Relaxed point defects in PaNBr (R-3m)

Each is one defect in a periodic cell, named by the atoms that it adds and removes. Nearby atoms may have rearranged, and its site needn't be the most stable one. Unless it was free, the lattice is the bulk crystal's, which may come from another functional.

One interstitial N atom (Br16N17Pa16, charge +1), loosely relaxed in r2SCAN+rVV10:
49
Lattice="-9.7544 3.379 0 -1.9509 -10.1371 0 3.9018 -2.2527 9.9751" pbc="T T T"
Br -1.947 -7.733 1.533
Br -2.107 -1.25 1.509
Br -7.641 2.134 1.504
Br -5.849 -7.898 1.575
Br -7.765 -4.519 1.569
Br -3.911 -4.535 1.607
Br -9.743 -1.16 1.58
Br -5.853 -1.17 1.605
N -1.95 -10.209 3.283
Pa -3.965 -9.052 3.577
Pa -9.696 -5.666 3.57
Pa -5.845 -5.652 3.642
Pa -1.957 -5.674 3.633
Pa -7.786 -2.287 3.633
Pa -3.894 -2.271 3.634
Pa -0.006 -2.308 3.568
Pa -5.864 1.11 3.634
N -7.813 -0.031 4.139
N -7.799 -6.773 4.156
N -3.88 -6.806 4.164
N -0.017 -6.799 4.151
N -5.84 -3.404 4.158
N -1.944 -3.437 4.153
N -3.91 -0.024 4.161
N -1.95 -9.377 4.443
N -7.786 -2.264 5.844
N -0.012 -2.179 5.816
N -1.949 -5.766 5.865
N -5.856 -5.641 5.857
N -3.873 -2.273 5.859
N -5.873 1.119 5.855
N -3.958 -8.988 5.991
N 0.049 -8.973 5.985
Pa -1.938 -3.415 6.345
Pa 1.941 -3.382 6.346
Pa -7.823 -6.76 6.381
Pa -3.963 -6.762 6.409
Pa 0.067 -6.753 6.398
Pa -5.828 -3.383 6.376
Pa -3.908 -0.002 6.383
Pa -1.954 -10.137 6.491
Br -0.003 -11.301 8.446
Br -5.907 -7.888 8.446
Br -1.947 -7.878 8.444
Br 1.989 -7.867 8.433
Br -3.886 -4.508 8.42
Br -0.011 -4.5 8.4
Br -1.961 -1.19 8.425
Br -5.87 -1.128 8.412

One interstitial N atom (Br16N17Pa16, charge -1), loosely relaxed in r2SCAN+rVV10:
49
Lattice="-9.7544 3.379 0 -1.9509 -10.1371 0 3.9018 -2.2527 9.9751" pbc="T T T"
Br -5.827 -7.869 1.543
Br -9.759 -1.131 1.543
Br -1.948 -7.867 1.57
Br -7.794 -4.499 1.572
Br -3.876 -4.52 1.569
Br -5.877 -1.121 1.556
Br -1.931 -1.132 1.57
Br -7.808 2.224 1.553
Pa -3.888 -9.007 3.62
Pa -9.76 -5.681 3.605
Pa -5.839 -5.626 3.621
Pa -3.945 -2.238 3.604
Pa -5.813 1.146 3.612
Pa -1.898 -5.605 3.689
Pa 0.002 -2.32 3.686
Pa -7.86 -2.223 3.688
N -1.963 -10.144 4.137
N 0.001 -6.916 4.074
N -7.79 -6.752 4.136
N -3.901 -6.764 4.132
N -5.859 -3.395 4.135
N -2.083 -3.307 4.077
N -3.884 -0.001 4.135
N -7.67 0.078 4.079
N 0.007 -4.509 4.978
N -3.909 -9.022 5.837
N 0.016 -9.009 5.838
N -5.864 -5.638 5.838
N -3.89 -2.243 5.838
N -5.845 1.128 5.842
N -2.076 -5.712 5.895
N -7.666 -2.33 5.9
N 0.004 -2.102 5.9
Pa 0.004 -6.699 6.289
Pa -1.893 -3.411 6.287
Pa 1.906 -3.41 6.286
Pa -1.94 -10.095 6.37
Pa -7.812 -6.767 6.353
Pa -3.933 -6.782 6.362
Pa -5.805 -3.4 6.369
Pa -3.908 -0.011 6.352
Br 0.006 -11.284 8.405
Br -5.877 -7.904 8.429
Br -1.936 -7.861 8.422
Br 1.934 -7.891 8.404
Br -3.874 -4.51 8.416
Br 0.005 -4.505 8.426
Br -5.87 -1.119 8.404
Br -1.959 -1.143 8.405

One interstitial N atom (Br16N17Pa16, charge -3, atomic moments summing to 1.9 μB), loosely relaxed in r2SCAN+rVV10:
49
Lattice="-9.7544 3.379 0 -1.9509 -10.1371 0 3.9018 -2.2527 9.9751" pbc="T T T"
Br -5.834 -7.87 1.533
Br -1.96 -7.879 1.55
Br -9.753 -1.125 1.496
Br -5.874 -1.112 1.544
Br -1.939 -1.111 1.549
Br -7.8 2.24 1.539
Br -7.79 -4.512 1.556
Br -3.902 -4.521 1.554
Pa -3.886 -9.009 3.635
Pa -9.769 -5.674 3.617
Pa -5.835 -5.624 3.637
Pa -3.944 -2.238 3.611
Pa -5.829 1.144 3.624
Pa -1.874 -5.584 3.676
Pa -0.006 -2.35 3.684
Pa -7.888 -2.208 3.69
N -0.013 -6.91 4.025
N -2.084 -3.308 4.017
N -7.684 0.079 4.034
N -1.966 -10.148 4.139
N -3.902 -6.767 4.131
N -7.787 -6.748 4.13
N -5.863 -3.401 4.136
N -3.889 0.006 4.129
N 0.005 -4.509 4.985
N -3.911 -9.025 5.844
N 0.02 -9.004 5.837
N -5.86 -5.644 5.845
N -3.883 -2.236 5.834
N -5.846 1.129 5.845
N -2.064 -5.715 5.939
N -7.663 -2.328 5.954
N 0.02 -2.107 5.955
Pa -7.815 -6.767 6.338
Pa 0.012 -6.667 6.294
Pa -1.859 -3.426 6.282
Pa 1.878 -3.431 6.299
Pa -3.913 -0.013 6.337
Pa -1.931 -10.103 6.36
Pa -3.919 -6.78 6.352
Pa -5.803 -3.399 6.358
Br 0.016 -11.271 8.424
Br -5.873 -7.901 8.438
Br -1.942 -7.877 8.433
Br 1.944 -7.912 8.419
Br -3.881 -4.516 8.426
Br -5.845 -1.119 8.42
Br -1.96 -1.129 8.42
Br 0.005 -4.516 8.476

One interstitial N atom (Br16N17Pa16, charge -2, atomic moments summing to 1 μB), loosely relaxed in r2SCAN+rVV10:
49
Lattice="-9.7544 3.379 0 -1.9509 -10.1371 0 3.9018 -2.2527 9.9751" pbc="T T T"
Br -5.829 -7.87 1.541
Br -9.753 -1.127 1.507
Br -7.801 2.228 1.548
Br -1.948 -7.873 1.559
Br -7.793 -4.502 1.561
Br -3.884 -4.521 1.562
Br -5.873 -1.115 1.553
Br -1.933 -1.125 1.563
Pa -3.885 -9.007 3.626
Pa -9.762 -5.677 3.612
Pa -5.837 -5.623 3.626
Pa -3.944 -2.241 3.612
Pa -5.818 1.143 3.624
Pa -1.877 -5.592 3.683
Pa 0 -2.341 3.679
Pa -7.877 -2.212 3.683
N -1.963 -10.146 4.134
N 0.004 -6.914 4.06
N -7.789 -6.75 4.135
N -3.901 -6.765 4.127
N -5.861 -3.396 4.132
N -2.081 -3.303 4.062
N -3.884 -0.001 4.136
N -7.673 0.077 4.066
N 0.005 -4.508 4.982
N -3.91 -9.025 5.839
N 0.019 -9.007 5.84
N -5.864 -5.638 5.838
N -3.887 -2.242 5.841
N -5.847 1.128 5.848
N -2.075 -5.713 5.909
N -7.669 -2.332 5.913
N 0.003 -2.102 5.914
Pa -7.814 -6.767 6.347
Pa 0.004 -6.676 6.296
Pa -1.871 -3.426 6.294
Pa 1.883 -3.422 6.293
Pa -3.912 -0.013 6.348
Pa -1.937 -10.097 6.362
Pa -3.929 -6.781 6.352
Pa -5.806 -3.397 6.36
Br 0.007 -11.277 8.412
Br -5.877 -7.902 8.433
Br -1.941 -7.868 8.427
Br 1.938 -7.898 8.411
Br -3.883 -4.517 8.418
Br -5.866 -1.12 8.409
Br -1.959 -1.135 8.414
Br 0.01 -4.508 8.466

One interstitial N atom (Br16N17Pa16, charge -4, atomic moments summing to 0.9 μB), loosely relaxed in r2SCAN+rVV10:
49
Lattice="-9.7544 3.379 0 -1.9509 -10.1371 0 3.9018 -2.2527 9.9751" pbc="T T T"
Br -5.839 -7.861 1.481
Br -1.983 -7.889 1.507
Br -7.793 -4.507 1.536
Br -3.929 -4.531 1.507
Br -9.756 -1.126 1.473
Br -5.881 -1.126 1.511
Br -1.942 -1.126 1.519
Br -7.819 2.222 1.515
Pa -3.885 -9.032 3.618
Pa -9.777 -5.676 3.604
Pa -5.847 -5.617 3.63
Pa -3.941 -2.245 3.598
Pa -5.822 1.146 3.606
Pa -1.909 -5.598 3.652
Pa -0.016 -2.388 3.706
Pa -7.909 -2.221 3.702
N -0.073 -6.91 3.962
N -2.1 -3.347 3.957
N -7.662 0.057 4.043
N -1.961 -10.185 4.137
N -3.928 -6.775 4.127
N -7.785 -6.747 4.121
N -5.867 -3.396 4.131
N -3.9 0.001 4.117
N 0.001 -4.504 4.969
N 0.011 -8.992 5.836
N -3.878 -2.248 5.842
N -3.914 -9.02 5.859
N -2.073 -5.725 5.912
N -5.852 -5.645 5.854
N -5.837 1.14 5.857
N -7.617 -2.261 5.991
N 0.053 -2.112 6.036
Pa 0.034 -6.64 6.26
Pa -1.831 -3.418 6.282
Pa 1.905 -3.4 6.334
Pa -1.935 -10.106 6.378
Pa -3.925 -6.785 6.358
Pa -7.817 -6.747 6.353
Pa -5.796 -3.386 6.369
Pa -3.902 -0.019 6.359
Br -1.926 -7.853 8.45
Br 1.948 -7.877 8.44
Br 0.041 -11.245 8.482
Br -5.869 -7.899 8.491
Br -3.859 -4.511 8.451
Br 0.005 -4.527 8.501
Br -5.82 -1.112 8.476
Br -1.961 -1.13 8.455

One interstitial Br atom (Br17N16Pa16, charge +1), loosely relaxed in r2SCAN+rVV10:
49
Lattice="-9.7544 3.379 0 -1.9509 -10.1371 0 3.9018 -2.2527 9.9751" pbc="T T T"
Br -5.823 -7.875 1.504
Br -1.966 -7.881 1.537
Br -7.775 -4.517 1.524
Br -3.897 -4.523 1.534
Br -5.855 -1.129 1.504
Br -1.938 -1.104 1.523
Br -7.804 2.241 1.508
Br -9.752 -1.128 1.585
Pa -5.812 1.145 3.548
Pa -3.924 -9.009 3.586
Pa -9.734 -5.669 3.555
Pa -5.862 -5.655 3.585
Pa -2.069 -5.702 3.6
Pa -7.674 -2.327 3.591
Pa -3.923 -2.22 3.554
Pa 0.004 -2.11 3.592
N -1.967 -10.094 4.091
N 0.004 -6.966 4.088
N -7.787 -6.762 4.114
N -3.935 -6.783 4.094
N -5.819 -3.424 4.091
N -2.128 -3.283 4.089
N -3.891 0.007 4.114
N -7.622 0.101 4.093
Br 0.005 -4.508 4.961
N 0.022 -9.06 5.835
N -3.914 -9.013 5.815
N -2.124 -5.737 5.836
N -5.858 -5.645 5.815
N -7.62 -2.355 5.838
N -3.928 -2.215 5.835
N -0.002 -2.05 5.84
N -5.811 1.147 5.835
Pa 0.003 -6.904 6.334
Pa -7.778 -6.764 6.346
Pa -2.07 -3.312 6.334
Pa 2.077 -3.314 6.327
Pa -3.887 0.016 6.345
Pa -1.966 -10.103 6.371
Pa -3.935 -6.783 6.38
Pa -5.825 -3.418 6.372
Br 0.004 -4.509 8.328
Br 0.011 -11.274 8.388
Br -5.867 -7.896 8.423
Br -1.942 -7.882 8.421
Br 1.945 -7.907 8.404
Br -3.893 -4.51 8.424
Br -5.854 -1.12 8.393
Br -1.966 -1.125 8.397

One interstitial Br atom (Br17N16Pa16, charge -1), relaxed in r2SCAN+rVV10:
49
Lattice="-9.7544 3.379 0 -1.9509 -10.1371 0 3.9018 -2.2527 9.9751" pbc="T T T"
Br -7.761 0.048 1.335
Br -9.703 -7.147 1.378
Br -5.231 -1.462 1.414
Br -0.533 -4.843 1.471
Br -5.869 -7.905 1.582
Br -2.083 -7.879 1.625
Br -3.946 -4.623 1.625
Br -7.735 -4.373 1.582
Br -1.812 -1.144 1.59
Pa 0.046 -2.273 3.611
Pa -7.793 -2.21 3.605
Pa -5.886 1.104 3.589
Pa -3.906 -9.034 3.658
Pa -2.001 -5.664 3.688
Pa -9.766 -5.588 3.656
Pa -5.871 -5.625 3.653
Pa -3.857 -2.287 3.672
N -7.811 -6.782 4.134
N -3.923 -0.002 4.146
N -1.944 -10.164 4.157
N -3.957 -6.796 4.183
N 0.021 -6.718 4.162
N -5.861 -3.369 4.157
N -1.895 -3.395 4.171
N -7.802 -0.01 4.255
N -5.864 1.12 5.835
N -3.911 -9.025 5.871
N -0.001 -9.015 5.872
N -5.867 -5.631 5.861
N -1.953 -5.638 5.904
N -3.891 -2.253 5.885
N 0.026 -2.252 5.857
N -7.787 -2.243 5.852
Pa -7.81 -6.774 6.339
Pa -1.953 -10.149 6.352
Pa -3.924 -6.773 6.378
Pa 0.019 -6.75 6.361
Pa -5.857 -3.381 6.352
Pa -1.919 -3.38 6.373
Pa 1.96 -3.389 6.392
Pa -3.918 -0.001 6.352
Br -0.002 -11.257 8.443
Br -1.955 -7.894 8.429
Br 1.927 -7.907 8.396
Br -5.88 -7.844 8.392
Br -3.902 -4.506 8.422
Br 0.041 -4.535 8.419
Br -5.843 -1.133 8.443
Br -1.942 -1.117 8.421

One interstitial Br atom (Br17N16Pa16, charge -2, atomic moments summing to 0.8 μB), loosely relaxed in r2SCAN+rVV10:
49
Lattice="-9.7544 3.379 0 -1.9509 -10.1371 0 3.9018 -2.2527 9.9751" pbc="T T T"
Br -9.676 -7.115 1.327
Br -7.785 0.069 1.346
Br -0.538 -4.855 1.445
Br -5.237 -1.443 1.391
Br -5.854 -7.896 1.568
Br -2.095 -7.883 1.599
Br -3.959 -4.615 1.613
Br -7.72 -4.363 1.552
Br -1.808 -1.14 1.573
Pa -9.765 -5.587 3.632
Pa 0.074 -2.278 3.589
Pa -7.798 -2.215 3.6
Pa -5.904 1.094 3.553
Pa -3.907 -9.04 3.656
Pa -1.996 -5.658 3.674
Pa -5.88 -5.626 3.654
Pa -3.858 -2.283 3.656
N -1.933 -10.162 4.149
N -7.82 -6.777 4.127
N -3.911 -0.015 4.146
N -3.959 -6.795 4.181
N 0.015 -6.714 4.163
N -5.868 -3.362 4.161
N -1.9 -3.392 4.168
N -7.798 -0.031 4.271
N -3.901 -9.021 5.868
N -0.002 -8.986 5.863
N -5.872 -5.625 5.86
N -1.959 -5.637 5.897
N -7.781 -2.254 5.861
N -3.895 -2.262 5.878
N 0.011 -2.267 5.874
N -5.847 1.109 5.851
Pa -7.835 -6.791 6.345
Pa -1.93 -10.162 6.364
Pa -3.928 -6.776 6.377
Pa 0.013 -6.751 6.377
Pa -5.856 -3.378 6.366
Pa -1.916 -3.376 6.373
Pa 1.969 -3.382 6.408
Pa -3.918 -0.004 6.367
Br 1.928 -7.914 8.425
Br -5.876 -7.84 8.414
Br -3.903 -4.512 8.428
Br -1.929 -1.128 8.447
Br 0 -11.262 8.485
Br -1.967 -7.899 8.451
Br 0.032 -4.526 8.451
Br -5.844 -1.141 8.477

Pa in place of one N atom (Br16N15Pa17, charge +2), loosely relaxed in r2SCAN+rVV10:
48
Lattice="-9.7544 3.379 0 -1.9509 -10.1371 0 3.9018 -2.2527 9.9751" pbc="T T T"
Br -2 -7.717 1.336
Br -2.134 -1.219 1.331
Br -7.655 2.132 1.348
Br -5.976 -7.773 1.524
Br -7.654 -4.421 1.501
Br -9.723 -1.297 1.525
Br -3.894 -4.502 1.619
Br -5.836 -1.114 1.621
Pa -1.975 -10.156 2.865
Pa -4.184 -8.844 3.621
Pa -1.942 -5.696 3.637
Pa -9.501 -5.488 3.609
Pa -0.001 -2.583 3.62
Pa -3.858 -2.223 3.635
Pa -5.9 1.169 3.644
Pa -5.864 -5.567 3.666
Pa -7.755 -2.29 3.664
N -7.753 -6.762 4.193
N -3.93 -6.67 4.182
N 0.02 -6.716 4.185
N -2.013 -3.474 4.171
N -5.772 -3.333 4.198
N -7.737 -0.068 4.183
N -4.01 -0.006 4.176
N -3.96 -8.978 5.844
N 0.031 -8.992 5.842
N -0.006 -2.321 5.841
N -1.938 -5.727 5.879
N -5.863 -5.586 5.908
N -7.773 -2.28 5.905
N -3.802 -2.192 5.871
N -5.929 1.186 5.888
Pa -1.967 -10.151 6.065
Pa 0.023 -6.762 6.416
Pa -7.791 -6.735 6.422
Pa -3.931 -6.727 6.428
Pa -1.959 -3.439 6.408
Pa 1.962 -3.422 6.427
Pa -5.784 -3.34 6.421
Pa -3.949 0.023 6.413
Br -0.09 -11.222 8.312
Br -1.957 -7.975 8.31
Br -1.881 -1.098 8.29
Br -5.868 -7.868 8.446
Br 1.96 -7.853 8.421
Br -0.027 -4.545 8.431
Br -3.883 -4.494 8.474
Br -5.841 -1.117 8.472

Pa in place of one N atom (Br16N15Pa17, charge +1, atomic moments summing to 1.2 μB), loosely relaxed in r2SCAN+rVV10:
48
Lattice="-9.7544 3.379 0 -1.9509 -10.1371 0 3.9018 -2.2527 9.9751" pbc="T T T"
Br -2 -7.587 1.272
Br -2.271 -1.24 1.27
Br -7.55 2.082 1.293
Br -5.89 -7.807 1.513
Br -7.707 -4.445 1.503
Br -9.719 -1.202 1.503
Br -3.937 -4.496 1.574
Br -5.866 -1.148 1.587
Pa -1.974 -10.152 2.522
Pa -4.074 -8.9 3.588
Pa -1.951 -5.625 3.624
Pa -9.579 -5.536 3.588
Pa 0.017 -2.455 3.589
Pa -3.919 -2.261 3.63
Pa -5.839 1.128 3.635
Pa -5.858 -5.602 3.655
Pa -7.785 -2.264 3.65
N -7.776 -6.783 4.167
N -3.906 -6.707 4.162
N -0.01 -6.73 4.155
N -5.837 -3.372 4.18
N -1.996 -3.402 4.153
N -7.749 -0.03 4.163
N -3.94 -0.036 4.164
N -0.007 -9.019 5.848
N 0.007 -2.249 5.85
N -3.892 -9.01 5.854
N -1.951 -5.657 5.88
N -5.853 -5.614 5.911
N -7.791 -2.257 5.904
N -3.878 -2.236 5.896
N -5.867 1.139 5.896
Pa -1.946 -10.14 6.322
Pa -7.802 -6.761 6.426
Pa -0.004 -6.764 6.416
Pa -3.897 -6.75 6.431
Pa -5.838 -3.372 6.434
Pa -1.951 -3.385 6.416
Pa 1.96 -3.385 6.426
Pa -3.892 -0.004 6.427
Br 1.946 -7.857 8.447
Br -0.034 -4.527 8.445
Br -1.889 -1.124 8.428
Br -0.035 -11.25 8.458
Br -5.841 -7.889 8.49
Br -1.95 -7.93 8.451
Br -3.901 -4.506 8.487
Br -5.852 -1.119 8.506

Pa in place of one N atom (Br16N15Pa17, charge +3, atomic moments summing to 1.1 μB), loosely relaxed in r2SCAN+rVV10:
48
Lattice="-9.7544 3.379 0 -1.9509 -10.1371 0 3.9018 -2.2527 9.9751" pbc="T T T"
Br -2.296 -1.37 1.237
Br -1.937 -7.586 1.293
Br -7.46 2.19 1.294
Br -5.883 -7.828 1.531
Br -7.731 -4.457 1.523
Br -9.727 -1.193 1.532
Br -3.918 -4.515 1.596
Br -5.865 -1.121 1.596
Pa -2.03 -10.229 2.409
Pa -4.026 -8.888 3.596
Pa -9.628 -5.558 3.579
Pa -5.855 -5.593 3.63
Pa -1.944 -5.633 3.629
Pa 0.01 -2.424 3.585
Pa -7.776 -2.263 3.629
Pa -3.903 -2.244 3.632
Pa -5.844 1.137 3.637
N -7.806 -6.756 4.175
N -0.006 -6.765 4.172
N -3.909 -6.703 4.191
N -5.823 -3.358 4.189
N -1.988 -3.413 4.19
N -7.758 -0.024 4.192
N -3.931 -0.009 4.188
N -0.083 -9.059 5.839
N -3.842 -9.01 5.877
N -1.946 -5.705 5.897
N -5.861 -5.603 5.895
N -7.788 -2.264 5.889
N -3.838 -2.211 5.903
N 0.022 -2.204 5.871
N -5.907 1.176 5.904
Pa -1.993 -10.164 6.408
Pa 0.027 -6.762 6.41
Pa -7.787 -6.731 6.416
Pa -3.933 -6.721 6.441
Pa -5.825 -3.362 6.431
Pa -1.953 -3.408 6.425
Pa 1.965 -3.426 6.433
Pa -3.911 0.014 6.428
Br -0.026 -11.254 8.413
Br -1.953 -7.906 8.409
Br 1.947 -7.849 8.437
Br -0.035 -4.555 8.413
Br -1.925 -1.137 8.424
Br -5.866 -7.868 8.451
Br -3.892 -4.507 8.473
Br -5.835 -1.115 8.475

Pa in place of one N atom (Br16N15Pa17, charge -1, atomic moments summing to 2.9 μB), loosely relaxed in r2SCAN+rVV10:
48
Lattice="-9.7544 3.379 0 -1.9509 -10.1371 0 3.9018 -2.2527 9.9751" pbc="T T T"
Br -2.019 -7.514 1.243
Br -2.26 -1.271 1.256
Br -7.536 2.089 1.319
Br -5.903 -7.818 1.496
Br -7.722 -4.466 1.51
Br -9.715 -1.178 1.515
Br -3.947 -4.495 1.574
Br -5.883 -1.163 1.583
Pa -1.988 -10.099 2.482
Pa -4.077 -8.906 3.607
Pa -9.588 -5.594 3.612
Pa -1.951 -5.608 3.631
Pa 0.043 -2.382 3.605
Pa -3.904 -2.252 3.64
Pa -5.861 -5.614 3.675
Pa -7.813 -2.293 3.673
Pa -5.841 1.109 3.65
N -1.987 -3.377 4.146
N -7.749 -6.804 4.187
N -3.891 -6.695 4.171
N -0.045 -6.743 4.155
N -5.832 -3.366 4.181
N -7.754 -0.053 4.175
N -3.943 -0.045 4.166
N -3.929 -8.972 5.858
N 0.038 -9.024 5.865
N -5.846 -5.619 5.911
N -1.951 -5.609 5.877
N -7.804 -2.277 5.896
N -3.887 -2.261 5.887
N 0.029 -2.268 5.857
N -5.849 1.118 5.903
Pa -1.966 -10.119 6.345
Pa -7.798 -6.784 6.416
Pa -3.869 -6.751 6.41
Pa -0.041 -6.784 6.383
Pa -5.836 -3.374 6.406
Pa -1.934 -3.358 6.383
Pa 1.968 -3.393 6.408
Pa -3.888 -0.01 6.424
Br 1.94 -7.845 8.424
Br -0.04 -4.538 8.431
Br -1.892 -1.129 8.444
Br -0.026 -11.262 8.465
Br -5.837 -7.892 8.496
Br -1.95 -7.916 8.467
Br -3.885 -4.49 8.48
Br -5.848 -1.138 8.502

Pa in place of one Br atom (Br15N16Pa17, charge +2), relaxed in r2SCAN+rVV10:
48
Lattice="-9.7544 3.379 0 -1.9509 -10.1371 0 3.9018 -2.2527 9.9751" pbc="T T T"
Br -1.981 -7.836 1.541
Br -3.878 -4.565 1.538
Br -5.8 -1.147 1.535
Br -7.783 2.298 1.536
Br -7.818 -4.548 1.552
Br -9.716 -1.105 1.573
Br -1.992 -1.133 1.551
Pa -5.899 -7.896 1.741
Pa -4.04 -8.933 3.495
Pa -5.857 -5.787 3.507
Pa -5.73 1.197 3.5
Pa -9.812 -5.611 3.618
Pa -1.916 -5.606 3.632
Pa -3.922 -2.31 3.623
Pa -7.769 -2.233 3.599
Pa 0.027 -2.231 3.596
N -2.055 -10.106 4.106
N 0.033 -6.758 4.137
N -5.87 -3.484 4.116
N -1.93 -3.352 4.142
N -7.726 0.041 4.112
N -7.936 -6.688 4.193
N -3.789 -6.699 4.194
N -3.893 -0.152 4.188
N -4.032 -8.938 5.823
N -5.858 -5.784 5.833
N -7.745 -2.229 5.81
N 0.038 -2.201 5.809
N -5.742 1.191 5.835
N -0.096 -8.976 5.853
N -1.901 -5.608 5.875
N -3.915 -2.33 5.86
Pa -2.042 -10.112 6.325
Pa -5.868 -3.482 6.335
Pa 2.005 -3.349 6.307
Pa -7.873 -6.728 6.367
Pa -3.864 -6.739 6.375
Pa 0.049 -6.733 6.371
Pa -1.906 -3.362 6.376
Pa -3.897 -0.072 6.367
Br -5.876 -7.895 8.395
Br 1.947 -7.883 8.429
Br -3.888 -4.509 8.409
Br 0.065 -4.471 8.379
Br -5.871 -1.168 8.37
Br -0.086 -11.231 8.463
Br -1.955 -7.929 8.491
Br -1.9 -1.105 8.525

Pa in place of one Br atom (Br15N16Pa17, charge +4), loosely relaxed in r2SCAN+rVV10:
48
Lattice="-9.7544 3.379 0 -1.9509 -10.1371 0 3.9018 -2.2527 9.9751" pbc="T T T"
Pa -5.997 -7.835 0.189
Br -7.726 -4.628 1.546
Br -7.624 2.261 1.537
Br -2.003 -7.884 1.593
Br -3.95 -4.579 1.567
Br -9.737 -1.118 1.589
Br -1.988 -1.056 1.594
Br -5.788 -1.039 1.56
Pa -9.723 -5.649 3.63
Pa -1.949 -5.594 3.616
Pa -3.936 -2.259 3.643
Pa 0.031 -2.258 3.623
Pa -7.797 -2.246 3.617
Pa -3.933 -8.982 3.653
Pa -5.841 -5.639 3.665
Pa -5.822 1.127 3.675
N -0.041 -6.805 4.122
N -1.95 -3.325 4.133
N -1.975 -10.149 4.155
N -7.813 -6.776 4.183
N -3.87 -6.793 4.168
N -5.865 -3.38 4.159
N -7.802 0.005 4.161
N -3.862 -0.031 4.185
N -1.936 -5.647 5.846
N -7.804 -2.246 5.833
N -3.872 -9.009 5.881
N -0.007 -8.998 5.86
N -5.851 -5.624 5.872
N -3.871 -2.229 5.875
N -0.015 -2.232 5.857
N -5.863 1.129 5.892
Pa -1.946 -10.155 6.405
Pa -3.925 -6.75 6.392
Pa 0.031 -6.755 6.353
Pa -7.798 -6.744 6.399
Pa -5.842 -3.372 6.394
Pa -1.949 -3.428 6.364
Pa 1.937 -3.41 6.376
Pa -3.932 0.009 6.409
Br -5.862 -7.875 8.445
Br 1.941 -7.868 8.424
Br -3.896 -4.509 8.418
Br -0.004 -4.516 8.417
Br -5.877 -1.127 8.428
Br -1.936 -7.802 8.509
Br -2.032 -1.216 8.501
Br 0.009 -11.284 8.597

Pa in place of one Br atom (Br15N16Pa17, charge -2), loosely relaxed in r2SCAN+rVV10:
48
Lattice="-9.7544 3.379 0 -1.9509 -10.1371 0 3.9018 -2.2527 9.9751" pbc="T T T"
Pa -5.06 -8.356 1.226
Br -2.025 -7.764 1.46
Br -7.829 -4.499 1.533
Br -3.899 -4.508 1.522
Br -9.763 -1.091 1.53
Br -5.815 -1.053 1.509
Br -2.041 -1.118 1.478
Br -7.821 2.269 1.52
Pa -4.028 -8.934 3.497
Pa -9.787 -5.651 3.611
Pa -5.825 -5.697 3.558
Pa -1.954 -5.572 3.649
Pa -7.838 -2.257 3.609
Pa -3.95 -2.265 3.637
Pa 0.008 -2.231 3.621
Pa -5.832 1.156 3.595
N -1.985 -10.128 4.089
N -0.036 -6.777 4.108
N -7.827 -6.735 4.103
N -5.899 -3.38 4.105
N -1.967 -3.325 4.134
N -7.818 -0.009 4.109
N -3.851 -6.656 4.171
N -3.986 -0.079 4.162
N -3.931 -8.992 5.835
N -0.012 -9.023 5.808
N -5.857 -5.619 5.828
N -7.847 -2.259 5.816
N 0.013 -2.24 5.823
N -5.897 1.142 5.838
N -1.93 -5.582 5.865
N -3.923 -2.267 5.857
Pa -2.014 -10.102 6.289
Pa -3.9 -6.762 6.333
Pa -0.028 -6.786 6.33
Pa -7.789 -6.742 6.306
Pa -5.886 -3.394 6.319
Pa 1.956 -3.392 6.31
Pa -3.912 0.008 6.329
Pa -1.957 -3.33 6.352
Br -0.039 -11.274 8.42
Br -5.868 -7.873 8.416
Br 1.92 -7.893 8.419
Br -3.915 -4.494 8.419
Br -0.005 -4.504 8.404
Br -5.88 -1.132 8.421
Br -1.933 -8.003 8.542
Br -1.825 -1.082 8.544

Pa in place of one Br atom (Br15N16Pa17, charge -4), loosely relaxed in r2SCAN+rVV10:
48
Lattice="-9.7544 3.379 0 -1.9509 -10.1371 0 3.9018 -2.2527 9.9751" pbc="T T T"
Br -1.861 -7.86 1.483
Br -7.864 -4.491 1.524
Br -3.836 -4.435 1.487
Br -1.962 -1.187 1.515
Br -9.73 -1.105 1.499
Br -5.872 -1.125 1.512
Br -7.822 2.244 1.513
Pa -5.315 -7.586 1.595
Pa -4.03 -8.913 3.41
Pa -5.829 -5.803 3.406
Pa -5.769 1.165 3.534
Pa -9.807 -5.662 3.622
Pa -1.905 -5.592 3.645
Pa -3.969 -2.28 3.621
Pa -0.011 -2.262 3.623
Pa -7.823 -2.243 3.624
N -2.013 -10.154 4.079
N -7.912 -6.753 4.116
N 0.003 -6.801 4.127
N -5.911 -3.437 4.075
N -1.979 -3.343 4.123
N -3.941 -0.095 4.115
N -7.802 0.017 4.112
N -3.725 -6.665 4.162
N -3.923 -8.995 5.833
N -0.048 -9.044 5.831
N -5.849 -5.669 5.826
N -3.959 -2.271 5.827
N -0.001 -2.268 5.83
N -7.833 -2.234 5.827
N -5.87 1.123 5.839
N -1.867 -5.585 5.876
Pa -2.045 -10.123 6.286
Pa -7.789 -6.751 6.286
Pa -3.896 -6.762 6.288
Pa 0.004 -6.814 6.345
Pa -5.89 -3.477 6.273
Pa 1.979 -3.357 6.298
Pa -1.997 -3.345 6.341
Pa -3.886 0.008 6.287
Br -5.867 -7.898 8.413
Br -3.931 -4.515 8.43
Br 0.004 -4.498 8.411
Br -5.866 -1.152 8.385
Br 1.941 -7.919 8.454
Br -1.966 -1.106 8.484
Br -0.094 -11.208 8.558
Br -1.957 -8.028 8.614
